Relaxed structures: P4mm PbTiO3(100) on P-4m2 AlInAs2(100) [zincblende (110)]

3 cells of PbTiO3(100) on 2 of AlInAs2(100), with [001] along [010]; the film is strained by +0.9% and +0.2% in the plane and −0.2% along its normal. The learned potential PET-MAD placed the film on the substrate, for up to three pairs of terminations. DFT then relaxed up to 6 Å on each side of the interface, with the rest of the substrate held and the rest of the film rigid, and the same atoms of each slab alone.

The interface (12 Al, 24 As, 12 In, 45 O, 15 Pb and 15 Ti atoms), relaxed in r2SCAN+rVV10:
123
Lattice="4.1398 0 0 0 11.7964 0 0 0 56" pbc="T T F"
As 2.068 4.077 6.762
As 2.068 9.975 6.762
In 4.138 5.458 7.417
In 4.138 11.357 7.417
Al 2.072 2.947 8.944
Al 2.072 8.846 8.944
As 0.001 1.599 9.008
As 0.001 7.498 9.008
As 2.074 4.267 11.066
In 0.004 5.884 11.104
As 2.074 10.165 11.066
In 0.004 11.782 11.104
As 0 1.601 13.149
Al 2.07 2.949 13.149
As 0 7.499 13.149
Al 2.07 8.847 13.149
In 0 0 15.219
As 2.07 4.297 15.219
In 0 5.898 15.219
As 2.07 10.195 15.219
As 0 1.601 17.289
Al 2.07 2.949 17.289
As 0 7.499 17.289
Al 2.07 8.847 17.289
In 0 0 19.359
As 2.07 4.297 19.359
In 0 5.898 19.359
As 2.07 10.195 19.359
As 0 1.601 21.429
Al 2.07 2.949 21.429
As 0 7.499 21.429
Al 2.07 8.847 21.429
In 0 0 23.499
As 2.07 4.297 23.499
In 0 5.898 23.499
As 2.07 10.195 23.499
As 4.116 7.599 25.475
As 0.021 1.539 25.599
Al 2.084 2.91 25.579
Al 2.052 8.913 25.607
In 4.107 5.913 27.406
As 2.024 4.369 27.568
In 0.001 11.727 27.702
As 2.098 10.107 27.798
As 3.816 1.823 29.459
As 0.315 7.18 29.648
Al 1.655 3.15 29.703
Al 2.373 8.512 29.739
O 0.968 3.851 31.219
O 2.481 9.126 31.455
O 0.375 11.059 31.65
Ti 0.047 1.002 31.834
Ti 0.328 5.565 31.82
O 2.415 1.225 32.02
O 2.727 5.543 31.987
Ti 0.164 9.191 32.02
O 0.525 7.415 32.413
Pb 2.145 3.361 33.499
O 0.444 1.473 33.745
O 0.608 5.203 33.794
O 0.312 9.514 33.796
Pb 2.313 7.167 33.883
Pb 2.128 11.354 33.931
O 2.533 1.395 35.681
Ti 0.183 1.492 35.722
Ti 0.23 5.321 35.709
O 2.587 5.339 35.712
O 0.492 7.333 35.689
O 0.491 3.373 35.781
Ti 0.168 9.304 35.772
O 2.533 9.307 35.772
O 0.489 11.278 35.762
O 0.514 1.394 37.671
Pb 2.1 3.494 37.669
O 0.514 5.326 37.671
Pb 2.1 7.426 37.669
O 0.514 9.258 37.671
Pb 2.1 11.358 37.669
O 2.553 1.372 39.615
Ti 0.185 1.497 39.612
O 0.498 3.376 39.613
O 2.553 5.304 39.615
Ti 0.185 5.429 39.612
O 0.498 7.308 39.613
O 2.553 9.236 39.615
Ti 0.185 9.361 39.612
O 0.498 11.24 39.613
O 0.514 1.394 41.558
Pb 2.1 3.494 41.555
O 0.514 5.326 41.558
Pb 2.1 7.426 41.555
O 0.514 9.258 41.558
Pb 2.1 11.358 41.555
O 2.553 1.372 43.502
Ti 0.185 1.497 43.499
O 0.498 3.376 43.5
O 2.553 5.304 43.502
Ti 0.185 5.429 43.499
O 0.498 7.308 43.5
O 2.553 9.236 43.502
Ti 0.185 9.361 43.499
O 0.498 11.24 43.5
O 0.524 1.405 45.424
Pb 2.081 3.456 45.399
O 0.524 5.338 45.424
Pb 2.081 7.388 45.399
O 0.524 9.27 45.424
Pb 2.081 11.32 45.399
Ti 0.173 1.435 47.421
O 2.539 1.405 47.41
O 0.528 3.388 47.389
O 2.539 5.337 47.41
Ti 0.173 5.367 47.421
O 0.528 7.32 47.389
Ti 0.173 9.3 47.421
O 2.539 9.269 47.41
O 0.528 11.252 47.389
Pb 1.918 3.424 49.243
Pb 1.918 7.356 49.243
Pb 1.918 11.288 49.243
O 0.55 1.425 49.262
O 0.55 5.357 49.262
O 0.55 9.29 49.262

The strained slab of P4mm PbTiO3(100) alone (45 O, 15 Pb and 15 Ti atoms), relaxed in r2SCAN+rVV10:
75
Lattice="4.1398 0 0 0 11.7964 0 0 0 30.72" pbc="T T F"
O 0.473 3.387 6.645
O 0.472 7.319 6.649
O 0.473 11.251 6.647
O 2.572 1.427 6.728
O 2.572 5.36 6.729
O 2.572 9.291 6.728
Ti 0.198 1.461 6.808
Ti 0.198 5.388 6.809
Ti 0.199 9.325 6.809
Pb 2.17 3.429 8.468
Pb 2.174 7.361 8.45
Pb 2.172 11.294 8.459
O 0.476 1.422 8.608
O 0.475 5.351 8.609
O 0.475 9.287 8.608
O 2.55 1.43 10.56
Ti 0.177 1.482 10.591
O 0.486 3.39 10.559
Ti 0.177 5.417 10.591
O 2.55 5.36 10.561
O 0.484 7.323 10.561
Ti 0.177 9.347 10.59
O 2.551 9.295 10.562
O 0.485 11.255 10.56
O 0.509 1.397 12.494
Pb 2.095 3.496 12.492
O 0.509 5.329 12.494
Pb 2.095 7.428 12.492
O 0.509 9.261 12.494
Pb 2.095 11.36 12.492
O 2.548 1.374 14.438
Ti 0.179 1.499 14.435
O 0.493 3.379 14.437
O 2.548 5.306 14.438
Ti 0.179 5.431 14.435
O 0.493 7.311 14.437
O 2.548 9.239 14.438
Ti 0.179 9.363 14.435
O 0.493 11.243 14.437
O 0.509 1.397 16.381
Pb 2.095 3.496 16.378
O 0.509 5.329 16.381
Pb 2.095 7.428 16.378
O 0.509 9.261 16.381
Pb 2.095 11.36 16.378
O 2.548 1.374 18.325
Ti 0.179 1.499 18.322
O 0.493 3.379 18.323
O 2.548 5.306 18.325
Ti 0.179 5.431 18.322
O 0.493 7.311 18.323
O 2.548 9.239 18.325
Ti 0.179 9.363 18.322
O 0.493 11.243 18.323
O 0.519 1.408 20.247
Pb 2.076 3.458 20.222
O 0.519 5.34 20.247
Pb 2.076 7.391 20.222
O 0.519 9.272 20.247
Pb 2.076 11.323 20.222
Ti 0.168 1.438 22.244
O 2.534 1.407 22.233
O 0.523 3.391 22.212
O 2.534 5.339 22.233
Ti 0.168 5.37 22.244
O 0.523 7.323 22.212
Ti 0.168 9.302 22.244
O 2.534 9.271 22.233
O 0.523 11.255 22.212
O 0.545 1.428 24.085
Pb 1.913 3.426 24.066
O 0.545 5.36 24.085
Pb 1.913 7.359 24.066
O 0.545 9.292 24.085
Pb 1.913 11.291 24.066

The interface (12 Al, 24 As, 12 In, 45 O, 15 Pb and 15 Ti atoms), relaxed in r2SCAN+rVV10:
123
Lattice="4.1398 0 0 0 11.7964 0 0 0 56" pbc="T T F"
As 2.068 4.077 6.583
As 2.068 9.975 6.583
In 4.138 5.458 7.237
In 4.138 11.357 7.237
As 0.001 1.599 8.829
Al 2.072 2.947 8.764
As 0.001 7.498 8.829
Al 2.072 8.846 8.764
As 2.074 4.267 10.886
In 0.004 5.884 10.925
As 2.074 10.165 10.886
In 0.004 11.782 10.925
As 0 1.601 12.97
Al 2.07 2.949 12.97
As 0 7.499 12.97
Al 2.07 8.847 12.97
In 0 0 15.04
As 2.07 4.297 15.04
In 0 5.898 15.04
As 2.07 10.195 15.04
As 0 1.601 17.11
Al 2.07 2.949 17.11
As 0 7.499 17.11
Al 2.07 8.847 17.11
In 0 0 19.18
As 2.07 4.297 19.18
In 0 5.898 19.18
As 2.07 10.195 19.18
As 0 1.601 21.25
Al 2.07 2.949 21.25
As 0 7.499 21.25
Al 2.07 8.847 21.25
In 0 0 23.319
As 2.07 4.297 23.319
In 0 5.898 23.319
As 2.07 10.195 23.319
Al 2.063 2.877 25.346
As 4.135 7.617 25.311
As 4.132 1.511 25.432
Al 2.064 8.934 25.482
In 0.002 5.911 27.228
As 2.072 4.373 27.271
In 4.119 11.694 27.535
As 2.046 10.087 27.761
As 0.009 1.77 29.339
Al 2.068 3.143 29.372
As 4.085 7.33 29.423
Al 2.01 8.491 29.853
O 2.068 4.142 30.841
Pb 4.003 5.444 31.434
O 2.095 8.834 31.609
Pb 3.774 10.487 31.918
Pb 4.067 2.203 32.034
O 2.265 0.619 32.09
O 2.202 6.401 33.544
Ti 1.92 8.287 33.569
O 0.162 8.418 33.63
O 2.293 10.335 33.837
O 0.142 0.463 33.928
Ti 1.96 0.454 33.889
O 2.186 2.573 33.971
Ti 1.937 4.446 34.062
O 0.167 4.491 34.052
Pb 3.888 6.508 35.74
O 2.232 8.328 35.692
Pb 3.818 10.22 35.736
O 2.296 0.539 35.837
Pb 3.917 2.359 35.805
O 2.26 4.619 35.835
Ti 1.944 0.459 37.734
O 0.172 0.584 37.737
O 2.257 2.511 37.735
Ti 1.944 4.391 37.734
O 0.172 4.516 37.737
O 2.257 6.444 37.735
Ti 1.944 8.323 37.734
O 0.172 8.448 37.737
O 2.257 10.376 37.735
O 2.273 0.561 39.679
Pb 3.859 2.394 39.676
O 2.273 4.493 39.679
Pb 3.859 6.326 39.676
O 2.273 8.425 39.679
Pb 3.859 10.258 39.676
Ti 1.944 0.459 41.62
O 0.172 0.584 41.623
O 2.257 2.511 41.621
Ti 1.944 4.391 41.62
O 0.172 4.516 41.623
O 2.257 6.444 41.621
Ti 1.944 8.323 41.62
O 0.172 8.448 41.623
O 2.257 10.376 41.621
O 2.273 0.561 43.566
Pb 3.859 2.394 43.563
O 2.273 4.493 43.566
Pb 3.859 6.326 43.563
O 2.273 8.425 43.566
Pb 3.859 10.258 43.563
O 0.178 0.534 45.494
Ti 1.942 0.47 45.47
O 2.255 2.503 45.492
Ti 1.942 4.402 45.47
O 0.178 4.466 45.494
O 2.255 6.436 45.492
Ti 1.942 8.334 45.47
O 0.178 8.398 45.494
O 2.255 10.368 45.492
O 2.239 0.543 47.446
O 2.239 4.475 47.446
O 2.239 8.407 47.446
Pb 3.932 2.448 47.596
Pb 3.932 6.38 47.596
Pb 3.932 10.312 47.596
Ti 1.957 0.486 49.248
Ti 1.957 4.419 49.248
Ti 1.957 8.351 49.248
O 0.189 0.534 49.334
O 0.189 4.466 49.334
O 0.189 8.398 49.334
O 2.225 2.51 49.422
O 2.225 6.442 49.422
O 2.225 10.374 49.422

The strained slab of P4mm PbTiO3(100) alone (45 O, 15 Pb and 15 Ti atoms), relaxed in r2SCAN+rVV10:
75
Lattice="4.1398 0 0 0 11.7964 0 0 0 30.72" pbc="T T F"
O 2.273 0.533 6.637
O 2.273 4.466 6.637
O 2.273 8.398 6.637
Pb 3.652 2.459 6.659
Pb 3.652 6.392 6.659
Pb 3.652 10.323 6.659
Ti 1.91 0.517 8.477
O 0.128 0.553 8.487
O 2.261 2.499 8.513
Ti 1.91 4.45 8.477
O 0.128 4.485 8.487
O 2.261 6.431 8.513
O 0.128 8.417 8.487
Ti 1.91 8.382 8.477
O 2.261 10.364 8.513
O 2.257 0.55 10.471
Pb 3.819 2.435 10.497
O 2.257 4.482 10.471
Pb 3.819 6.367 10.497
O 2.257 8.414 10.471
Pb 3.819 10.299 10.498
Ti 1.92 0.461 12.396
O 0.149 0.586 12.399
O 2.234 2.514 12.397
Ti 1.92 4.393 12.396
O 0.149 4.518 12.399
O 2.234 6.446 12.397
Ti 1.92 8.325 12.396
O 0.149 8.45 12.399
O 2.234 10.378 12.397
O 2.25 0.563 14.341
Pb 3.836 2.396 14.339
O 2.25 4.496 14.341
Pb 3.836 6.328 14.339
O 2.25 8.428 14.341
Pb 3.836 10.26 14.339
Ti 1.92 0.461 16.282
O 0.149 0.586 16.285
O 2.234 2.514 16.284
Ti 1.92 4.393 16.282
O 0.149 4.518 16.285
O 2.234 6.446 16.284
Ti 1.92 8.325 16.282
O 0.149 8.45 16.285
O 2.234 10.378 16.284
O 2.25 0.563 18.228
Pb 3.836 2.396 18.225
O 2.25 4.496 18.228
Pb 3.836 6.328 18.225
O 2.25 8.428 18.228
Pb 3.836 10.26 18.225
Ti 1.919 0.472 20.133
Ti 1.919 4.404 20.133
Ti 1.919 8.337 20.133
O 0.154 0.536 20.156
O 2.232 2.506 20.155
O 0.154 4.468 20.156
O 2.232 6.438 20.155
O 0.154 8.4 20.156
O 2.232 10.37 20.155
O 2.215 0.545 22.108
O 2.215 4.477 22.108
O 2.215 8.409 22.108
Pb 3.909 2.45 22.258
Pb 3.909 6.382 22.258
Pb 3.909 10.314 22.258
Ti 1.933 0.489 23.911
Ti 1.933 4.421 23.911
Ti 1.933 8.353 23.911
O 0.165 0.536 23.997
O 0.165 4.468 23.997
O 0.165 8.4 23.997
O 2.201 2.512 24.084
O 2.201 6.444 24.084
O 2.201 10.376 24.084

The interface (12 Al, 24 As, 12 In, 45 O, 15 Pb and 15 Ti atoms), relaxed in r2SCAN+rVV10:
123
Lattice="4.1398 0 0 0 11.7964 0 0 0 56" pbc="T T F"
As 4.136 1.471 6.523
As 4.136 7.369 6.523
Al 2.066 2.555 7.266
Al 2.066 8.454 7.266
In 0.002 0.035 8.755
In 0.002 5.933 8.755
As 2.07 4.321 8.934
As 2.07 10.22 8.934
As 0 1.577 10.921
As 0 7.475 10.921
Al 2.07 2.933 10.976
Al 2.07 8.831 10.976
In 0 0 13.019
As 2.07 4.297 13.019
In 0 5.898 13.019
As 2.07 10.195 13.019
As 0 1.601 15.088
Al 2.07 2.949 15.088
As 0 7.499 15.088
Al 2.07 8.847 15.088
In 0 0 17.158
As 2.07 4.297 17.158
In 0 5.898 17.158
As 2.07 10.195 17.158
As 0 1.601 19.228
Al 2.07 2.949 19.228
As 0 7.499 19.228
Al 2.07 8.847 19.228
In 0 0 21.298
As 2.07 4.297 21.298
In 0 5.898 21.298
As 2.07 10.195 21.298
As 0 1.601 23.368
Al 2.07 2.949 23.368
As 0 7.499 23.368
Al 2.07 8.847 23.368
As 2.075 4.41 25.348
In 0.003 11.733 25.404
In 0.005 5.992 25.514
As 2.072 10.119 25.474
As 0.002 1.743 27.324
Al 2.071 3.057 27.365
Al 2.073 8.774 27.583
As 0.003 7.407 27.754
In 0.044 11.755 29.138
As 2.117 10.314 29.479
As 2.079 3.979 29.6
In 0.006 5.541 29.714
O 0.093 6.551 31.687
O 2.124 0.812 31.983
Ti 1.863 2.664 32.093
O 0.096 2.755 32.12
O 2.111 8.577 32.136
Ti 1.842 10.428 32.117
O 0.086 10.578 32.136
Ti 1.879 6.612 32.24
O 2.142 4.775 32.293
Pb 3.817 0.71 33.781
O 2.188 2.717 34.005
Pb 3.839 4.536 33.953
O 2.078 6.743 34.032
O 2.194 10.611 34.007
Pb 3.774 8.676 34.063
O 0.085 2.74 35.944
O 0.081 10.579 35.934
O 2.15 0.762 35.979
Ti 1.858 2.664 35.95
O 2.155 4.708 35.95
Ti 1.836 6.604 35.993
O 0.067 6.683 35.981
O 2.178 8.648 35.956
Ti 1.855 10.59 35.966
Pb 3.764 0.669 37.889
O 2.178 2.769 37.892
Pb 3.764 4.601 37.889
O 2.178 6.701 37.892
Pb 3.764 8.534 37.889
O 2.178 10.633 37.892
O 2.162 0.787 39.834
Ti 1.848 2.667 39.833
O 0.077 2.791 39.836
O 2.162 4.719 39.834
Ti 1.848 6.599 39.833
O 0.077 6.723 39.836
O 2.162 8.651 39.834
Ti 1.848 10.531 39.833
O 0.077 10.655 39.836
Pb 3.764 0.669 41.776
O 2.178 2.769 41.778
Pb 3.764 4.601 41.776
O 2.178 6.701 41.778
Pb 3.764 8.534 41.776
O 2.178 10.633 41.778
O 2.162 0.787 43.721
Ti 1.848 2.667 43.719
O 0.077 2.791 43.722
O 2.162 4.719 43.721
Ti 1.848 6.599 43.719
O 0.077 6.723 43.722
O 2.162 8.651 43.721
Ti 1.848 10.531 43.719
O 0.077 10.655 43.722
Pb 3.745 0.707 45.62
O 2.188 2.757 45.645
Pb 3.745 4.639 45.62
O 2.188 6.689 45.645
Pb 3.745 8.572 45.62
O 2.188 10.622 45.645
O 2.192 0.775 47.609
Ti 1.837 2.728 47.641
O 0.063 2.758 47.631
O 2.192 4.707 47.609
O 0.063 6.69 47.631
Ti 1.837 6.66 47.641
O 2.192 8.639 47.609
O 0.063 10.623 47.631
Ti 1.837 10.592 47.641
Pb 3.582 0.739 49.464
O 2.214 2.738 49.483
Pb 3.582 4.671 49.464
O 2.214 6.67 49.483
Pb 3.582 8.604 49.464
O 2.214 10.602 49.483
